Relaxed structures from a DFT study of the aqueous cleavage of the Si-O bond of Si(OSiH3)2Cl-OSiH3 (a cluster model of SiO2) by HF; 3 further explicit waters

They can include metastable forms and fragments. Learned potentials proposed many of the starting structures.

The reactants' complex (1 Cl, 1 F, 16 H, 6 O and 4 Si atoms, singlet), relaxed in B3LYP-D4 in a continuum of water:
28
pbc="F F F"
Si 2.465 1.914 -0.336
O 1.585 0.501 -0.328
Si 0.667 -0.479 -1.229
Cl 1.737 -0.974 -2.929
O 0.312 -1.806 -0.412
Si 0.615 -3.32 0.183
O -0.701 0.243 -1.68
Si -1.479 1.461 -2.495
F -0.965 -1.76 2.608
O -2.581 -0.431 0.737
O -1.238 1.836 1.603
O 0.575 0.099 2.531
H 3.775 1.661 -0.976
H 2.641 2.321 1.073
H 1.716 2.944 -1.092
H 1.341 -4.092 -0.854
H -0.68 -3.965 0.48
H 1.449 -3.213 1.399
H -0.856 1.63 -3.827
H -2.897 1.065 -2.625
H -1.359 2.711 -1.71
H -0.279 -1 2.586
H -2.197 -0.624 -0.133
H -2.104 -1.025 1.351
H -1.79 1.121 1.203
H -0.944 2.384 0.859
H 1.208 -0.037 1.805
H -0.018 0.836 2.208

The products' complex (1 Cl, 1 F, 16 H, 6 O and 4 Si atoms, singlet), relaxed in B3LYP-D4 in a continuum of water:
28
pbc="F F F"
Si -2.521 -0.866 -2.145
O -1.182 -0.055 -1.587
Si -0.184 1.19 -1.582
Cl -0.984 2.74 -2.667
O 0.214 1.676 -0.121
Si 0.359 2.788 1.102
O -0.118 -1.319 1.401
Si -1.682 -0.947 1.773
F 1.156 0.769 -2.352
O 1.146 -2.377 -0.786
O 2.052 0.071 2.013
O 3.183 -0.575 -0.389
H -2.73 -0.521 -3.569
H -3.69 -0.459 -1.337
H -2.253 -2.311 -1.99
H -0.153 2.19 2.35
H -0.45 3.975 0.737
H 1.781 3.165 1.234
H -1.938 -1.117 3.228
H -2.041 0.439 1.394
H -2.522 -1.9 1.011
H 0.651 -0.76 1.715
H 0.575 -2.038 -0.057
H 0.644 -2.215 -1.598
H 2.582 -0.341 2.712
H 2.547 -0.107 1.172
H 2.485 -1.235 -0.63
H 3.074 0.141 -1.032

An intermediate (1 Cl, 1 F, 16 H, 6 O and 4 Si atoms, singlet), relaxed in B3LYP-D4 in a continuum of water:
28
pbc="F F F"
Si -0.526 1.918 -2.192
O -0.241 0.506 -1.397
Si -0.897 -0.63 -0.422
Cl -2.953 0.542 -0.46
O -0.859 -0.382 1.219
Si -0.177 -1.245 2.466
O -1.675 -1.938 -1.03
Si -1.265 -3.465 -1.507
F 0.619 -1.486 -0.362
O 2.729 0.179 -0.069
O -0.45 2.317 1.711
O 1.926 2.354 0.89
H 0.758 2.286 -2.839
H -1.559 1.751 -3.24
H -0.916 3.001 -1.261
H -0.412 -2.694 2.271
H -0.843 -0.786 3.706
H 1.276 -0.973 2.559
H -2.504 -4.104 -2.006
H -0.259 -3.427 -2.596
H -0.733 -4.251 -0.368
H 1.995 -0.459 -0.22
H 3.115 0.341 -0.945
H 2.23 1.427 0.489
H -1.003 2.922 1.191
H -0.801 1.415 1.534
H 0.93 2.327 1.223
H 2.494 2.554 1.655

An intermediate (1 Cl, 1 F, 16 H, 6 O and 4 Si atoms, singlet), relaxed in B3LYP-D4 in a continuum of water:
28
pbc="F F F"
Si -3.431 -1.203 -1.178
O -2.196 -0.345 -0.484
Si -1.002 0.727 -0.776
Cl -1.686 0.988 -2.958
O 0.502 0.258 -1.235
Si 1.498 0.389 -2.564
O -0.539 0.595 0.982
Si -1.347 -0.315 2.159
F -1.232 2.319 -0.568
O 1.861 -1.707 0.363
O 3.216 0.03 1.962
O 1.38 1.896 1.731
H -4.486 -0.293 -1.675
H -2.922 -2.056 -2.274
H -3.978 -2.054 -0.096
H 1.107 -0.578 -3.612
H 1.486 1.77 -3.09
H 2.851 0.056 -2.065
H -0.595 -0.029 3.401
H -2.745 0.14 2.291
H -1.268 -1.752 1.836
H 2.788 -0.667 1.401
H 1.273 -1.077 -0.099
H 1.266 -2.322 0.82
H 4.07 0.211 1.54
H 0.34 1.205 1.308
H 1.635 2.562 1.072
H 2.153 1.253 1.807
